Relaxed structures from a DFT study of a regular O atom near the interface of amorphous Al2O3 on amorphous InGaZn4O7

They can include metastable forms and reference structures, such as a clean host or a free molecule. Learned potentials proposed many of the starting structures, and made any amorphous part.

A reaction's end (Al52Ga11HIn11O155Zn44, charge +1), relaxed in r2SCAN:
274
Lattice="11 0 0 0 11 0 0 0 25.5228" pbc="T T T"
O 2.181 0.314 0.036
Zn 3.576 4.397 0.033
Al 3.619 1.349 0.068
Zn 0.551 1.319 0.202
O 5.524 3.888 0.169
O 8.56 7.756 0.179
Al 10.682 4.575 0.351
Zn 2.26 6.958 0.381
Zn 10.519 7.899 0.414
Zn 5.093 8.628 0.398
Ga 6.642 0.498 0.522
O 7.001 9.729 0.611
In 7.561 5.812 0.657
O 3.214 8.832 0.804
Zn 8.639 2.295 1.433
O 3.012 5.588 1.447
O 6.027 7.184 1.446
O 3.98 1.857 1.729
O 10.436 1.536 1.852
O 6.876 1.363 2.145
O 7.763 3.963 2.075
O 10.861 4.458 2.145
O 0.898 7.581 2.08
In 7.768 8.441 2.135
In 5.701 3.168 2.26
Zn 4.491 6.472 2.388
Zn 1.375 5.677 2.58
O 8.725 6.59 2.564
Zn 2.381 8.864 2.647
Zn 10.758 10.882 2.822
O 9.569 9.35 2.987
Ga 3.093 0.92 3.079
O 1.711 10.655 3.081
Zn 0.372 2.759 3.161
O 4.904 4.813 3.337
Zn 10.514 7.655 3.496
In 8.985 4.8 3.617
O 3.838 7.869 3.625
O 6.994 9.542 3.702
Zn 6.38 0.539 3.833
O 2.187 2.402 3.818
O 4.459 10.929 3.813
O 1.975 5.436 4.447
Zn 5.245 8.986 4.442
O 5.393 2.405 4.536
Ga 8.714 9.987 4.643
O 10.244 3.357 4.706
In 3.444 3.813 4.701
O 10.348 0.145 4.824
Zn 5.772 5.753 4.817
O 1.006 8.377 4.8
O 9.989 6.307 5.03
Zn 2.656 7.253 5.071
O 7.592 4.992 5.242
Zn 1.136 10.344 5.214
O 7.715 0.412 5.371
O 6.416 7.371 5.563
Zn 4.461 0.667 5.68
In 0.406 4.812 5.756
Zn 9.501 1.584 5.894
Ga 8.193 6.832 5.903
O 8.98 8.633 5.882
O 4.684 4.679 6.095
O 2.596 0.309 6.165
In 6.506 3.264 6.177
O 5.054 9.771 6.241
In 10.869 7.971 6.542
O 1.883 3.579 6.668
O 3.33 7.69 6.821
Zn 6.714 10.715 6.908
Zn 1.576 1.641 7.007
O 8.292 2.534 7.089
O 5.589 1.409 7.237
Zn 5.433 8.071 7.195
Zn 3.02 9.618 7.3
O 0.613 6.182 7.417
O 0.905 9.543 7.38
O 10.77 1.485 7.597
O 8.731 6.758 7.725
Zn 4.681 5.092 7.978
O 6.255 4.012 8.22
Zn 2.392 6.81 8.226
O 6.886 9.441 8.354
Zn 9.744 2.872 8.528
Ga 2.025 3.814 8.531
Zn 4.28 1.1 8.63
O 5.589 6.718 8.559
Zn 0.115 10.817 8.591
Zn 7.025 2.318 8.704
Zn 7.313 5.601 8.824
O 2.643 2.099 8.9
Zn 10.264 5.698 8.893
O 3.955 10.225 8.96
O 3.124 5.137 9.139
In 8.526 8.38 9.129
O 0.423 4.002 9.39
O 8.812 4.461 9.352
O 9.543 10.133 9.649
O 2.297 7.748 9.847
Zn 5.726 9.713 9.89
O 8.524 2.042 10.02
O 5.708 1.498 10.117
O 10.349 7.189 10.169
O 1.19 10.967 10.231
Zn 5.513 7.086 10.448
O 7.51 7.094 10.433
H 6.146 0.739 10.637
Ga 8.574 0.357 10.726
In 2.849 9.593 10.71
In 2.131 1.702 10.982
Ga 0.985 7.299 11.018
Ga 8.411 3.698 11.087
Zn 3.361 5.172 11.241
O 7.013 10.551 11.222
O 6.604 4.026 11.343
O 4.744 8.722 11.251
Zn 0.371 4.404 11.352
Zn 10.802 10.059 11.402
Ga 5.35 2.702 11.498
O 3.619 3.249 11.482
O 3.463 0.307 11.816
O 9.583 4.973 11.837
Zn 8.915 6.958 11.775
O 1.613 5.813 12.019
O 4.883 6.091 12.021
O 1.128 8.824 12.031
O 0.67 2.664 12.121
O 9.704 0.435 12.153
O 9.298 8.71 12.599
Zn 6.47 5.346 12.836
O 8.41 2.667 12.853
Zn 7.648 9.674 12.945
Zn 4.712 7.813 13.034
O 5.59 1.701 13.131
Ga 10.136 1.998 13.11
Al 4.086 0.562 13.416
O 7.996 6.272 13.626
Zn 10.915 8.626 13.668
Zn 9.65 5.288 13.794
O 2.958 7.554 13.859
Al 1.932 6.105 14.015
Ga 7.092 2.454 14.125
Zn 1.52 2.717 14.134
Zn 4.269 3.293 14.145
O 6.328 8.368 14.085
O 2.675 4.461 14.201
O 0.144 6.715 14.185
O 3.145 1.695 14.271
O 4.193 10.01 14.333
O 0.175 1.233 14.36
O 10.494 3.721 14.385
O 6.163 4.1 14.354
O 7.162 10.701 14.565
O 1.186 9.626 14.813
Al 2.813 8.937 14.934
Al 7.559 7.362 14.981
Al 5.759 9.798 15.251
Al 0.332 0.011 15.532
O 7.785 1.921 15.759
O 9.068 7.831 15.834
O 1.721 6.023 15.936
O 9.673 10.436 15.936
Al 8.092 0.206 15.962
O 4.293 5.725 15.998
Al 0.09 6.765 16.022
Al 10.725 3.794 16.111
Al 2.879 4.5 16.134
Al 5.859 4.813 16.076
O 1.459 3.271 16.245
O 4.562 3.277 16.171
O 6.769 6.417 16.214
O 5.308 0.184 16.551
O 10.059 5.431 16.568
O 3.158 8.431 16.579
O 6.4 8.939 16.682
O 0.877 0.552 17.032
O 7.364 4.184 16.994
Al 9.711 8.998 16.98
Al 4.812 1.808 17.115
O 0.308 8.219 17.074
O 9.82 2.886 17.25
Al 3.515 6.521 17.431
Al 1.591 2.009 17.519
Al 7.934 2.549 17.535
Al 8.538 5.371 17.56
O 7.719 0.061 17.72
Al 6.415 7.482 17.79
Al 1.9 8.671 17.831
O 3.259 1.548 17.935
O 3.014 4.77 17.917
Al 6.07 10.276 17.979
O 6.143 2.352 18.208
O 5.03 6.552 18.432
O 7.777 6.624 18.559
O 2.421 7.227 18.637
O 9.45 9.457 18.676
O 2.192 10.06 18.836
O 1.073 2.953 18.916
O 8.76 1.93 19.115
Al 10.181 3.089 19.115
O 9.166 4.598 19.108
O 5.948 8.836 19.06
O 5.072 0.151 19.328
Al 8.923 0.168 19.252
Al 3.309 0.36 19.253
Al 2.487 4.198 19.474
Al 5.729 3.114 19.728
O 3.925 3.127 20.092
O 6.45 4.707 20.064
O 1.127 5.304 20.083
Al 5.187 5.946 20.088
O 0.711 8.422 20.149
Al 9.984 8.526 20.07
Al 8.173 5.642 20.165
O 10.661 0.267 20.268
Al 2.013 6.977 20.344
Al 1.169 10.156 20.428
O 9.313 7.018 20.475
O 3.563 5.598 20.641
Al 5.025 8.662 20.573
O 7.737 10.818 20.565
O 2.436 0.437 20.797
Al 6.086 0.362 20.869
O 10.527 3.038 20.954
O 3.296 8.356 20.989
O 5.881 2.083 21.154
O 5.851 7.179 21.19
Al 0.57 4.365 21.437
Al 10.734 1.437 21.682
O 9.514 9.204 21.66
O 5.289 9.998 21.672
Al 4.223 2.647 21.847
O 8.373 5.555 22.037
O 2.192 3.756 22.056
O 1.826 6.65 22.154
Al 9.024 7.306 22.205
Al 8.39 10.493 22.24
O 0.947 10.073 22.365
O 9.226 1.134 22.537
Al 3.283 5.347 22.515
Al 2.344 0.322 22.59
O 3.95 1.159 22.782
O 4.706 4.093 22.818
Al 2.965 8.083 22.764
O 6.828 0.332 23.015
O 1.058 1.616 22.954
O 10.79 4.814 22.98
O 7.626 7.948 23.017
Al 5.969 7.231 23.09
O 4.206 6.842 23.167
Al 8.957 4.58 23.346
O 10.432 7.502 23.295
O 7.552 3.382 23.405
Al 10.609 9.324 23.382
Al 5.064 10.578 23.4
O 3.25 9.856 23.51
Al 7.895 1.664 23.57
Al 0.817 6.361 23.671
Al 1.642 3.261 23.789
O 8.956 9.957 23.913
Al 6.038 4.22 23.996
O 2.28 5.092 24.099
O 5.753 8.877 24.114
O 6.527 5.885 24.213
O 1.937 7.867 24.249
Al 7.694 8.895 24.569
O 3.014 2.734 24.784
Al 2.124 9.57 25.038
O 5.048 0.42 25.101
O 0.388 3.151 25.12
O 9.072 4.731 25.134
O 0.296 9.551 25.098
O 8.013 1.48 25.299
O 0.344 6.14 25.439

A reaction's end (Al52Ga11HIn11O155Zn44, charge +1), relaxed in r2SCAN:
274
Lattice="11 0 0 0 11 0 0 0 25.5228" pbc="T T T"
O 2.182 0.318 0.016
Zn 3.576 4.387 0.049
Al 3.623 1.352 0.05
Zn 0.555 1.329 0.186
O 5.524 3.891 0.175
O 8.566 7.759 0.177
Zn 2.284 6.936 0.333
Al 10.68 4.583 0.352
Zn 10.524 7.905 0.438
Zn 5.093 8.635 0.382
Ga 6.647 0.5 0.511
O 7.004 9.729 0.592
In 7.56 5.819 0.663
O 3.209 8.827 0.783
Zn 8.627 2.304 1.416
O 3.003 5.597 1.446
O 6.012 7.199 1.434
O 3.97 1.871 1.71
O 10.433 1.554 1.832
O 6.879 1.359 2.126
O 7.765 3.97 2.07
O 10.854 4.471 2.146
O 0.87 7.604 2.106
In 7.752 8.448 2.127
In 5.712 3.184 2.277
Zn 4.477 6.505 2.387
Zn 1.358 5.704 2.568
O 8.681 6.589 2.562
Zn 2.378 8.876 2.608
Zn 10.713 10.892 2.776
Ga 3.072 0.948 3.049
O 9.554 9.353 2.977
O 1.688 10.67 3.039
Zn 0.346 2.774 3.163
O 4.891 4.861 3.333
Zn 10.505 7.678 3.539
In 8.955 4.812 3.63
O 3.812 7.902 3.622
O 6.972 9.567 3.68
Zn 6.341 0.593 3.84
O 2.172 2.415 3.815
O 4.418 10.966 3.826
O 5.474 2.475 4.423
O 1.963 5.46 4.44
Zn 5.262 8.965 4.442
Ga 8.685 10.002 4.622
O 10.215 3.364 4.711
In 3.439 3.84 4.667
O 10.324 0.165 4.798
Zn 5.771 5.748 4.834
O 0.97 8.403 4.867
O 9.966 6.324 5.027
Zn 2.634 7.282 5.069
Zn 1.121 10.364 5.083
O 7.589 4.999 5.282
O 7.697 0.427 5.355
O 6.401 7.38 5.567
Zn 4.357 0.571 5.691
In 0.385 4.835 5.736
Zn 9.457 1.57 5.907
Ga 8.179 6.856 5.919
O 8.964 8.655 5.861
O 4.67 4.657 6.095
O 2.486 0.248 6.169
In 6.484 3.243 6.177
O 5.05 9.754 6.23
O 1.838 3.57 6.639
In 10.826 8.004 6.613
O 3.31 7.691 6.826
Zn 6.686 10.753 6.892
Zn 1.513 1.642 6.975
O 5.471 1.433 7.1
O 8.222 2.455 7.137
Zn 5.406 8.1 7.216
Zn 2.921 9.593 7.335
O 0.592 6.17 7.415
O 10.729 1.467 7.622
O 0.892 9.433 7.622
O 8.743 6.833 7.746
Zn 4.694 5.096 7.977
O 6.256 4.005 8.228
Zn 2.365 6.783 8.204
O 6.847 9.543 8.386
Zn 9.678 2.851 8.53
Ga 1.98 3.832 8.491
O 5.602 6.732 8.548
Zn 4.233 1.177 8.561
Zn 0.106 10.839 8.662
Zn 6.936 2.279 8.767
Zn 7.308 5.608 8.846
O 2.569 2.111 8.871
Zn 10.254 5.716 8.907
O 3.9 10.28 8.936
O 3.126 5.103 9.113
In 8.457 8.456 9.165
O 8.814 4.464 9.343
O 0.415 4.003 9.411
O 9.552 10.156 9.704
O 2.362 7.623 9.882
O 5.586 1.393 10.031
Zn 5.763 10.05 9.962
O 8.482 2.038 10.055
O 10.383 7.175 10.206
O 1.235 10.998 10.325
O 7.52 7.087 10.435
Zn 5.524 7.241 10.407
In 2.805 9.527 10.603
Ga 8.531 0.368 10.8
In 2.115 1.79 10.945
Ga 1.013 7.257 11.047
Ga 8.428 3.703 11.088
H 4.42 0.485 11.161
Zn 3.413 5.17 11.193
O 4.725 8.835 11.228
O 6.617 4.01 11.33
O 7.149 10.337 11.315
Ga 5.425 2.628 11.384
Zn 0.384 4.423 11.36
Zn 10.772 10.018 11.439
O 3.679 3.228 11.495
O 3.659 0.347 11.769
O 9.596 4.973 11.841
Zn 8.949 6.96 11.759
O 4.908 6.147 11.957
O 1.182 8.821 12.008
O 0.692 2.686 12.145
O 1.659 5.787 12.05
O 9.737 0.454 12.172
O 9.396 8.676 12.633
Zn 6.466 5.368 12.791
O 8.439 2.687 12.861
Zn 4.718 7.853 12.984
Zn 7.724 9.592 13.012
O 5.649 1.693 13.118
Ga 10.154 2.003 13.127
Al 4.213 0.584 13.484
O 8.004 6.266 13.618
Zn 10.998 8.6 13.692
Zn 9.665 5.3 13.799
O 2.991 7.557 13.869
Al 1.981 6.096 14.028
Ga 7.119 2.486 14.12
Zn 1.525 2.735 14.146
Zn 4.284 3.312 14.057
O 6.326 8.334 14.101
O 3.14 1.691 14.161
O 2.698 4.452 14.218
O 0.198 6.694 14.22
O 6.17 4.116 14.329
O 4.227 10.013 14.325
O 0.189 1.254 14.39
O 10.512 3.737 14.395
O 7.189 10.656 14.588
O 1.231 9.647 14.805
Al 2.845 8.94 14.94
Al 7.566 7.337 14.986
Al 5.786 9.764 15.263
Al 0.353 0.012 15.539
O 7.796 1.913 15.748
O 9.056 7.832 15.84
O 9.699 10.432 15.938
Al 8.116 0.201 15.961
O 4.325 5.699 16.007
O 1.793 6.022 15.975
O 4.56 3.237 16.121
Al 10.74 3.785 16.12
Al 2.933 4.454 16.143
Al 5.885 4.802 16.059
Al 0.158 6.736 16.054
O 6.796 6.398 16.231
O 1.477 3.26 16.25
O 5.314 0.173 16.545
O 10.089 5.428 16.587
O 3.184 8.443 16.583
O 6.394 8.921 16.701
O 0.904 0.538 17.042
O 7.386 4.169 16.971
Al 9.725 8.986 16.971
Al 4.823 1.798 17.109
O 0.331 8.219 17.061
O 9.835 2.867 17.248
Al 3.509 6.495 17.42
Al 1.601 2.002 17.531
Al 7.947 2.539 17.53
Al 8.538 5.377 17.549
O 7.729 0.057 17.714
Al 6.415 7.474 17.804
Al 1.922 8.673 17.832
O 3.272 1.547 17.938
O 3.051 4.734 17.927
Al 6.078 10.27 17.982
O 6.149 2.358 18.195
O 5.022 6.557 18.436
O 7.776 6.615 18.57
O 2.416 7.212 18.624
O 9.463 9.448 18.668
O 2.215 10.055 18.843
O 1.078 2.946 18.923
O 8.764 1.923 19.112
Al 10.185 3.084 19.115
O 9.163 4.588 19.097
O 5.961 8.835 19.071
Al 8.934 0.161 19.248
O 5.088 0.157 19.325
Al 3.325 0.362 19.26
Al 2.498 4.189 19.488
Al 5.734 3.106 19.723
O 3.932 3.11 20.105
O 6.45 4.699 20.057
O 1.127 5.302 20.072
Al 5.186 5.938 20.086
O 0.72 8.422 20.141
Al 9.992 8.516 20.064
Al 8.177 5.634 20.16
O 10.668 0.268 20.263
Al 2.013 6.971 20.336
Al 1.176 10.155 20.426
O 9.332 7.003 20.47
O 3.562 5.586 20.638
Al 5.029 8.653 20.573
O 7.747 10.81 20.557
O 2.441 0.437 20.798
Al 6.1 0.355 20.872
O 10.524 3.042 20.953
O 3.298 8.346 20.98
O 5.901 2.08 21.152
O 5.85 7.169 21.19
Al 0.562 4.376 21.433
O 9.517 9.196 21.649
Al 10.739 1.439 21.677
O 5.287 9.995 21.664
Al 4.252 2.638 21.852
O 8.367 5.555 22.031
O 2.179 3.771 22.055
O 1.823 6.646 22.145
Al 9.025 7.305 22.196
Al 8.399 10.49 22.231
O 0.947 10.074 22.364
O 9.228 1.134 22.526
Al 3.28 5.344 22.514
Al 2.347 0.325 22.589
O 3.958 1.156 22.781
O 4.708 4.091 22.82
Al 2.964 8.08 22.753
O 6.831 0.329 22.998
O 1.061 1.619 22.951
O 10.783 4.824 22.976
O 7.628 7.945 23.011
Al 5.969 7.227 23.087
O 4.204 6.84 23.165
Al 8.95 4.586 23.347
O 10.428 7.502 23.289
O 7.549 3.384 23.403
Al 10.612 9.32 23.383
Al 5.066 10.571 23.393
O 3.251 9.854 23.499
Al 7.895 1.665 23.555
Al 0.808 6.364 23.664
Al 1.642 3.27 23.783
O 8.96 9.956 23.903
Al 6.037 4.222 24.002
O 2.281 5.101 24.104
O 5.753 8.876 24.101
O 6.528 5.887 24.214
O 1.928 7.874 24.231
Al 7.701 8.892 24.562
O 3.017 2.738 24.77
Al 2.12 9.572 25.024
O 5.05 0.416 25.093
O 0.392 3.163 25.115
O 9.071 4.737 25.133
O 0.295 9.552 25.1
O 8.018 1.477 25.282
O 0.347 6.15 25.441

A reaction's end (Al52Ga11HIn11O155Zn44, charge +1), relaxed in HSE06:
274
Lattice="11 0 0 0 11 0 0 0 25.5228" pbc="T T T"
O 2.186 0.314 0.008
Al 3.626 1.344 0.049
Zn 3.588 4.391 0.031
Zn 0.564 1.337 0.172
O 5.531 3.88 0.164
O 8.568 7.767 0.173
Al 10.695 4.59 0.329
Zn 2.261 6.962 0.348
Zn 10.527 7.909 0.395
Zn 5.103 8.636 0.371
Ga 6.652 0.499 0.498
O 7.006 9.73 0.583
In 7.582 5.831 0.651
O 3.215 8.834 0.773
Zn 8.643 2.287 1.41
O 3.019 5.608 1.424
O 6.035 7.199 1.425
O 3.993 1.844 1.71
O 10.457 1.545 1.832
O 6.891 1.353 2.113
O 7.79 3.972 2.056
O 10.883 4.474 2.116
O 0.895 7.591 2.084
In 7.766 8.453 2.112
In 5.745 3.178 2.255
Zn 4.49 6.505 2.37
Zn 1.387 5.692 2.561
O 8.693 6.592 2.556
Zn 2.387 8.877 2.608
Zn 10.746 10.89 2.799
O 9.563 9.354 2.964
Ga 3.102 0.942 3.067
Zn 0.371 2.783 3.146
O 1.72 10.671 3.069
O 4.903 4.845 3.299
Zn 10.509 7.671 3.499
In 8.98 4.81 3.611
O 3.833 7.897 3.619
O 6.993 9.565 3.662
O 2.208 2.424 3.809
Zn 6.364 0.611 3.853
O 4.445 10.995 3.878
O 5.549 2.496 4.407
O 1.984 5.442 4.44
Zn 5.293 8.959 4.436
In 3.468 3.845 4.623
Ga 8.694 9.981 4.614
O 10.248 3.385 4.681
O 10.33 0.139 4.802
Zn 5.796 5.702 4.81
O 0.986 8.381 4.829
O 9.994 6.303 5.013
Zn 2.651 7.282 5.065
Zn 1.116 10.338 5.144
O 7.613 4.989 5.253
O 7.718 0.393 5.38
O 6.397 7.343 5.549
In 0.414 4.814 5.733
Zn 4.355 0.5 5.763
O 8.967 8.612 5.829
Zn 9.47 1.538 5.924
Ga 8.176 6.827 5.889
O 4.67 4.631 6.07
O 2.49 0.22 6.232
In 6.493 3.221 6.164
O 5.096 9.712 6.235
In 10.827 7.946 6.538
O 1.825 3.567 6.693
O 3.282 7.682 6.846
Zn 6.697 10.71 6.908
Zn 1.544 1.643 7.023
O 8.255 2.497 7.113
O 5.492 1.399 7.158
Zn 5.368 8.03 7.181
O 0.572 6.16 7.407
Zn 2.854 9.557 7.423
O 0.817 9.434 7.51
O 10.736 1.45 7.614
O 8.718 6.792 7.719
Zn 4.661 5.077 7.956
O 6.24 4.009 8.185
Zn 2.33 6.786 8.245
O 6.889 9.491 8.397
Ga 1.989 3.804 8.544
Zn 4.261 1.104 8.628
Zn 9.738 2.855 8.552
O 5.578 6.701 8.555
Zn 0.074 10.799 8.631
Zn 7.039 2.37 8.742
Zn 7.302 5.602 8.8
O 2.614 2.096 8.919
Zn 10.241 5.699 8.912
O 3.917 10.229 8.971
O 3.106 5.12 9.124
In 8.494 8.391 9.131
O 0.396 3.998 9.412
O 8.782 4.455 9.357
O 9.511 10.119 9.693
O 2.297 7.742 9.866
Zn 5.705 9.737 9.908
O 5.712 1.503 10.103
O 8.528 2.045 10.057
O 10.352 7.171 10.2
O 1.182 10.959 10.259
Zn 5.509 7.084 10.448
O 7.505 7.105 10.43
H 6.159 0.751 10.621
In 2.834 9.588 10.733
Ga 8.562 0.358 10.756
In 2.124 1.687 10.998
Ga 0.988 7.29 11.037
Ga 8.404 3.701 11.108
O 4.729 8.717 11.247
O 6.992 10.581 11.249
Zn 3.361 5.155 11.256
O 6.597 3.999 11.367
Zn 0.363 4.395 11.381
Zn 10.781 10.036 11.415
Ga 5.341 2.679 11.513
O 3.618 3.231 11.476
O 3.458 0.301 11.83
Zn 8.907 6.966 11.776
O 9.572 4.965 11.853
O 1.614 5.804 12.033
O 4.885 6.089 12.023
O 1.123 8.815 12.046
O 0.67 2.647 12.132
O 9.699 0.429 12.172
O 9.297 8.71 12.62
O 8.417 2.666 12.885
Zn 6.46 5.332 12.855
Zn 4.704 7.814 13.035
Zn 7.648 9.681 12.963
O 5.585 1.699 13.148
Ga 10.138 1.985 13.122
Al 4.08 0.559 13.429
O 7.986 6.273 13.637
Zn 10.919 8.617 13.691
Zn 9.647 5.294 13.811
O 2.957 7.557 13.88
Al 1.94 6.104 14.042
Ga 7.093 2.449 14.144
O 6.322 8.372 14.094
Zn 1.513 2.719 14.155
Zn 4.267 3.28 14.184
O 2.68 4.463 14.223
O 0.155 6.712 14.212
O 3.138 1.694 14.27
O 0.163 1.239 14.388
O 10.512 3.736 14.402
O 6.159 4.088 14.374
O 4.189 10.014 14.353
O 7.162 10.7 14.586
O 1.185 9.636 14.833
Al 7.548 7.364 14.991
Al 2.808 8.94 14.953
Al 5.758 9.799 15.263
Al 0.33 0.018 15.555
O 7.784 1.914 15.779
O 9.051 7.839 15.844
Al 8.086 0.2 15.985
O 4.293 5.715 16.013
O 1.732 6.022 15.959
Al 0.106 6.76 16.043
O 9.673 10.439 15.954
Al 10.738 3.805 16.123
Al 5.86 4.81 16.091
O 4.569 3.27 16.197
Al 2.885 4.498 16.154
O 6.757 6.417 16.219
O 1.466 3.275 16.263
O 5.315 0.185 16.566
O 10.064 5.44 16.582
O 3.15 8.427 16.592
O 6.389 8.934 16.689
O 0.877 0.567 17.048
O 7.369 4.187 16.996
Al 9.708 8.995 16.984
Al 4.824 1.803 17.142
O 0.304 8.216 17.081
O 9.823 2.911 17.259
Al 3.512 6.518 17.437
Al 1.599 2.015 17.535
Al 7.944 2.559 17.541
Al 8.546 5.363 17.572
O 7.721 0.043 17.734
Al 6.413 7.477 17.792
Al 1.895 8.664 17.843
O 3.264 1.544 17.948
O 3.021 4.768 17.931
Al 6.073 10.269 17.986
O 6.157 2.358 18.222
O 5.025 6.559 18.438
O 7.774 6.615 18.559
O 2.415 7.22 18.64
O 9.46 9.456 18.678
O 2.194 10.056 18.838
O 1.078 2.96 18.926
O 8.776 1.921 19.101
Al 10.187 3.09 19.118
O 9.162 4.594 19.12
O 5.954 8.832 19.063
O 5.076 0.149 19.328
Al 8.928 0.163 19.251
Al 3.314 0.349 19.255
Al 2.496 4.201 19.487
Al 5.733 3.12 19.736
O 3.934 3.133 20.1
O 6.449 4.713 20.067
O 1.134 5.303 20.088
Al 5.188 5.95 20.09
O 0.718 8.424 20.148
Al 9.992 8.529 20.07
Al 8.17 5.648 20.165
O 10.664 0.266 20.266
Al 2.023 6.971 20.345
Al 1.169 10.158 20.427
O 9.307 7.027 20.468
O 3.568 5.597 20.643
Al 5.035 8.66 20.572
O 7.744 10.821 20.563
O 2.437 0.434 20.791
Al 6.095 0.365 20.869
O 10.533 3.034 20.953
O 3.308 8.349 20.982
O 5.885 2.085 21.154
O 5.856 7.179 21.19
Al 0.576 4.36 21.434
Al 10.745 1.432 21.677
O 9.518 9.205 21.655
O 5.293 10.002 21.662
Al 4.231 2.65 21.848
O 8.38 5.561 22.03
O 2.199 3.759 22.051
O 1.838 6.649 22.145
Al 9.028 7.309 22.197
Al 8.4 10.5 22.232
O 0.944 10.088 22.358
O 9.234 1.135 22.529
Al 3.288 5.347 22.512
Al 2.348 0.327 22.581
O 3.951 1.161 22.774
O 4.712 4.091 22.824
Al 2.98 8.078 22.75
O 1.067 1.623 22.944
O 6.835 0.338 22.994
O 10.793 4.823 22.967
O 7.634 7.94 23.016
Al 5.977 7.228 23.085
O 4.215 6.838 23.163
Al 8.963 4.592 23.34
O 10.439 7.505 23.276
O 7.564 3.39 23.401
Al 10.614 9.324 23.366
Al 5.067 10.578 23.386
Al 7.9 1.67 23.549
O 3.255 9.857 23.488
Al 0.822 6.364 23.651
Al 1.652 3.27 23.779
O 8.96 9.957 23.898
Al 6.048 4.222 23.998
O 2.287 5.095 24.09
O 5.759 8.879 24.09
O 6.534 5.885 24.216
O 1.941 7.876 24.22
Al 7.701 8.896 24.554
O 3.008 2.733 24.786
Al 2.127 9.574 25.007
O 5.055 0.417 25.083
O 0.39 3.166 25.095
O 9.083 4.752 25.122
O 0.303 9.551 25.076
O 8.019 1.478 25.272
O 0.354 6.155 25.419
